Relaxed structures from a DFT study of OH adsorbed on W(110), with half a layer of O in threefold hollows (2×1)

They can include metastable forms and reference structures, such as a clean host or a free molecule. Learned potentials proposed many of the starting structures, and made any amorphous part.

A slab (HO9W64), relaxed in r2SCAN+rVV10 with the first 32 atoms held:
74
Lattice="10.9511 0 0 -3.6504 10.3248 0 0 0 25" pbc="T T F"
W 0.913 1.291 5
W 3.65 1.291 5
W 6.388 1.291 5
W 9.126 1.291 5
W 0 3.872 5
W 2.738 3.872 5
W 5.476 3.872 5
W 8.213 3.872 5
W -0.913 6.453 5
W 1.825 6.453 5
W 4.563 6.453 5
W 7.301 6.453 5
W -1.825 9.034 5
W 0.913 9.034 5
W 3.65 9.034 5
W 6.388 9.034 5
W 0 0 7.235
W 2.738 0 7.235
W 5.476 0 7.235
W 8.213 0 7.235
W -0.913 2.581 7.235
W 1.825 2.581 7.235
W 4.563 2.581 7.235
W 7.301 2.581 7.235
W -1.825 5.162 7.235
W 0.913 5.162 7.235
W 3.65 5.162 7.235
W 6.388 5.162 7.235
W -2.738 7.744 7.235
W 0 7.744 7.235
W 2.738 7.744 7.235
W 5.476 7.744 7.235
W 0.906 1.3 9.5
W 3.632 1.303 9.457
W 6.376 1.299 9.501
W 9.111 1.304 9.463
W -0.011 3.883 9.496
W 2.724 3.883 9.456
W 5.464 3.875 9.486
W 8.193 3.879 9.461
W -0.93 6.466 9.516
W 1.806 6.464 9.455
W 4.555 6.462 9.492
W 7.287 6.467 9.482
W 0.892 9.05 9.465
W 3.638 9.047 9.496
W 6.37 9.047 9.457
W -1.835 9.051 9.502
W 5.37 0.097 11.671
W 10.857 0.05 11.665
W 1.847 2.552 11.712
W 7.308 2.566 11.714
W 4.473 2.68 11.652
W 9.94 2.692 11.668
W 0.934 5.142 11.704
W 6.368 5.147 11.717
W 9.062 5.185 11.681
W 3.561 5.263 11.654
W 0.004 7.714 11.715
W 2.622 7.825 11.661
W 5.437 7.753 11.692
W 8.067 7.865 11.7
W -0.903 10.293 11.716
W 4.576 10.318 11.717
O 1.314 0.906 12.85
O 6.802 0.913 12.859
O 0.446 3.482 12.86
O 5.917 3.478 12.882
O -0.446 6.056 12.869
O 4.983 6.107 12.859
O -1.373 8.662 12.883
O 4.038 8.673 12.855
O 7.871 6.138 13.127
H 8.131 6.111 14.06

A slab (HO9W64), relaxed in r2SCAN+rVV10 with the first 32 atoms held:
74
Lattice="10.9511 0 0 -3.6504 10.3248 0 0 0 25" pbc="T T F"
W 0.913 1.291 5
W 3.65 1.291 5
W 6.388 1.291 5
W 9.126 1.291 5
W 0 3.872 5
W 2.738 3.872 5
W 5.476 3.872 5
W 8.213 3.872 5
W -0.913 6.453 5
W 1.825 6.453 5
W 4.563 6.453 5
W 7.301 6.453 5
W -1.825 9.034 5
W 0.913 9.034 5
W 3.65 9.034 5
W 6.388 9.034 5
W 0 0 7.235
W 2.738 0 7.235
W 5.476 0 7.235
W 8.213 0 7.235
W -0.913 2.581 7.235
W 1.825 2.581 7.235
W 4.563 2.581 7.235
W 7.301 2.581 7.235
W -1.825 5.162 7.235
W 0.913 5.162 7.235
W 3.65 5.162 7.235
W 6.388 5.162 7.235
W -2.738 7.744 7.235
W 0 7.744 7.235
W 2.738 7.744 7.235
W 5.476 7.744 7.235
W 0.901 1.294 9.486
W 3.63 1.298 9.46
W 6.378 1.302 9.496
W 9.112 1.302 9.456
W -0.008 3.88 9.492
W 2.724 3.886 9.481
W 5.459 3.885 9.516
W 8.195 3.883 9.455
W -0.925 6.466 9.495
W 1.807 6.465 9.457
W 4.553 6.469 9.502
W 7.281 6.468 9.465
W -1.837 9.043 9.501
W 0.898 9.047 9.463
W 3.644 9.044 9.5
W 6.369 9.047 9.456
W 5.377 0.111 11.667
W 10.862 0.098 11.652
W 1.807 2.566 11.717
W 4.499 2.604 11.68
W 7.323 2.561 11.704
W 9.95 2.682 11.653
W 6.392 5.133 11.715
W 0.874 5.172 11.692
W 9.01 5.243 11.661
W 3.504 5.284 11.699
W 0.013 7.737 11.717
W 5.485 7.712 11.715
W 2.644 7.794 11.665
W 8.108 7.841 11.669
W -0.905 10.309 11.713
W 4.585 10.296 11.712
O 1.354 0.896 12.881
O 6.834 0.9 12.86
O 0.421 3.526 12.858
O 5.944 3.475 12.869
O -0.525 6.091 12.854
O 5.014 6.081 12.882
O 4.052 8.65 12.85
O -1.411 8.657 12.858
O 3.305 3.555 13.125
H 3.554 3.524 14.061

A slab (HO9W64), relaxed in rev-vdW-DF2 with the first 32 atoms held:
74
Lattice="10.9873 0 0 -3.6624 10.3589 0 0 0 25.0825" pbc="T T F"
W 0.916 1.295 5.017
W 3.662 1.295 5.017
W 6.409 1.295 5.017
W 9.156 1.295 5.017
W 0 3.885 5.017
W 2.747 3.885 5.017
W 5.494 3.885 5.017
W 8.24 3.885 5.017
W -0.916 6.474 5.017
W 1.831 6.474 5.017
W 4.578 6.474 5.017
W 7.325 6.474 5.017
W -1.831 9.064 5.017
W 0.916 9.064 5.017
W 3.662 9.064 5.017
W 6.409 9.064 5.017
W 0 0 7.259
W 2.747 0 7.259
W 5.494 0 7.259
W 8.24 0 7.259
W -0.916 2.59 7.259
W 1.831 2.59 7.259
W 4.578 2.59 7.259
W 7.325 2.59 7.259
W -1.831 5.179 7.259
W 0.916 5.179 7.259
W 3.662 5.179 7.259
W 6.409 5.179 7.259
W -2.747 7.77 7.259
W 0 7.77 7.259
W 2.747 7.77 7.259
W 5.494 7.77 7.259
W 0.908 1.304 9.53
W 3.642 1.31 9.485
W 6.396 1.304 9.531
W 9.14 1.31 9.493
W -0.014 3.896 9.527
W 2.731 3.897 9.485
W 5.481 3.888 9.515
W 8.218 3.893 9.489
W -0.934 6.488 9.544
W 1.811 6.487 9.484
W 4.57 6.482 9.521
W 7.311 6.49 9.51
W -1.843 9.081 9.531
W 0.894 9.081 9.493
W 3.649 9.077 9.526
W 6.39 9.078 9.486
W 5.382 0.104 11.706
W 10.887 0.057 11.703
W 1.847 2.565 11.744
W 7.326 2.58 11.748
W 4.483 2.697 11.69
W 9.969 2.707 11.706
W 0.933 5.163 11.736
W 9.091 5.207 11.716
W 3.566 5.287 11.691
W -0.005 7.744 11.745
W 5.448 7.782 11.725
W 2.623 7.858 11.699
W 8.086 7.895 11.739
W -0.913 10.331 11.746
W 4.584 10.357 11.75
W 6.383 5.171 11.751
O 1.321 0.913 12.894
O 6.825 0.922 12.903
O 0.451 3.497 12.905
O 5.934 3.495 12.925
O -0.444 6.081 12.912
O 4.995 6.129 12.904
O -1.378 8.697 12.925
O 4.053 8.706 12.899
O 7.89 6.157 13.167
H 8.139 6.122 14.116

A slab (HO9W64), relaxed in vdW-DF2 with the first 32 atoms held:
74
Lattice="11.2424 0 0 -3.7475 10.5994 0 0 0 25.665" pbc="T T F"
W 0.937 1.325 5.133
W 3.747 1.325 5.133
W 6.558 1.325 5.133
W 9.369 1.325 5.133
W 0 3.975 5.133
W 2.811 3.975 5.133
W 5.622 3.975 5.133
W 8.431 3.975 5.133
W -0.937 6.625 5.133
W 1.873 6.625 5.133
W 4.684 6.625 5.133
W 7.495 6.625 5.133
W -1.874 9.274 5.133
W 0.937 9.274 5.133
W 3.747 9.274 5.133
W 6.558 9.274 5.133
W 0 0 7.428
W 2.811 0 7.428
W 5.622 0 7.428
W 8.431 0 7.428
W -0.937 2.65 7.428
W 1.873 2.65 7.428
W 4.684 2.65 7.428
W 7.495 2.65 7.428
W -1.874 5.299 7.428
W 0.937 5.299 7.428
W 3.747 5.299 7.428
W 6.558 5.299 7.428
W -2.811 7.95 7.428
W 0 7.95 7.428
W 2.811 7.95 7.428
W 5.622 7.95 7.428
W 3.73 1.344 9.702
W 9.355 1.339 9.719
W 2.795 3.987 9.705
W 5.618 3.982 9.748
W 8.416 3.982 9.711
W 1.853 6.636 9.702
W 4.677 6.635 9.74
W 7.487 6.643 9.733
W 0.917 9.293 9.711
W 3.738 9.287 9.749
W 6.541 9.287 9.707
W 0.931 1.336 9.755
W 6.55 1.334 9.755
W -0.018 3.99 9.755
W -0.956 6.64 9.777
W -1.881 9.297 9.755
W 11.139 0.042 11.981
W 5.502 0.103 11.973
W 1.903 2.612 12.021
W 7.518 2.62 12.026
W 4.567 2.735 11.966
W 10.186 2.785 11.981
W 0.978 5.272 12.009
W 6.534 5.251 12
W 9.279 5.332 12.021
W 3.624 5.4 11.959
W 0.023 7.921 12.018
W 5.6 7.933 12
W 2.68 8.035 11.968
W 8.257 8.072 12.027
W -0.912 10.566 12.02
W 4.717 10.577 12.029
O 1.345 0.922 13.172
O 6.99 0.921 13.18
O 0.464 3.565 13.186
O 6.056 3.557 13.187
O -0.412 6.22 13.192
O 5.119 6.232 13.166
O -1.375 8.91 13.203
O 4.157 8.88 13.174
O 8.262 6.48 13.572
H 8.818 6.607 14.367

A slab (HO9W64), relaxed in RPBE with the first 32 atoms held:
74
Lattice="11.0749 0 0 -3.6916 10.4415 0 0 0 25.2825" pbc="T T F"
W 0.923 1.306 5.056
W 3.691 1.306 5.056
W 6.46 1.306 5.056
W 9.229 1.306 5.056
W 0 3.916 5.056
W 2.769 3.916 5.056
W 5.538 3.916 5.056
W 8.306 3.916 5.056
W -0.923 6.526 5.056
W 1.846 6.526 5.056
W 4.615 6.526 5.056
W 7.383 6.526 5.056
W -1.846 9.136 5.056
W 0.923 9.136 5.056
W 3.691 9.136 5.056
W 6.46 9.136 5.056
W 0 0 7.317
W 2.769 0 7.317
W 5.538 0 7.317
W 8.306 0 7.317
W -0.923 2.61 7.317
W 1.846 2.61 7.317
W 4.615 2.61 7.317
W 7.384 2.61 7.317
W -1.846 5.22 7.317
W 0.923 5.22 7.317
W 3.691 5.22 7.317
W 6.46 5.22 7.317
W -2.769 7.831 7.317
W 0 7.831 7.317
W 2.769 7.831 7.317
W 5.538 7.831 7.317
W 0.915 1.315 9.606
W 3.671 1.32 9.562
W 6.447 1.314 9.608
W 9.213 1.32 9.571
W -0.014 3.928 9.604
W 2.752 3.928 9.561
W 5.525 3.92 9.593
W 8.284 3.924 9.568
W -0.941 6.54 9.623
W 1.825 6.538 9.561
W 4.607 6.535 9.598
W 7.369 6.542 9.59
W 3.679 9.15 9.603
W 6.441 9.149 9.564
W -1.857 9.153 9.609
W 0.902 9.154 9.57
W 5.43 0.105 11.794
W 10.979 0.054 11.793
W 1.861 2.582 11.837
W 7.384 2.594 11.841
W 4.519 2.714 11.777
W 10.049 2.733 11.794
W 0.94 5.202 11.828
W 6.432 5.202 11.847
W 9.163 5.25 11.815
W 3.596 5.327 11.777
W 0.001 7.805 11.839
W 5.494 7.837 11.819
W 2.65 7.919 11.787
W 8.159 7.962 11.83
W -0.918 10.413 11.84
W 4.624 10.433 11.844
O 1.336 0.914 13
O 6.887 0.917 13.008
O 0.46 3.517 13.01
O 5.984 3.51 13.03
O -0.434 6.126 13.018
O 5.037 6.165 13.007
O -1.377 8.764 13.031
O 4.092 8.764 13.005
O 7.963 6.203 13.291
H 8.234 6.163 14.228
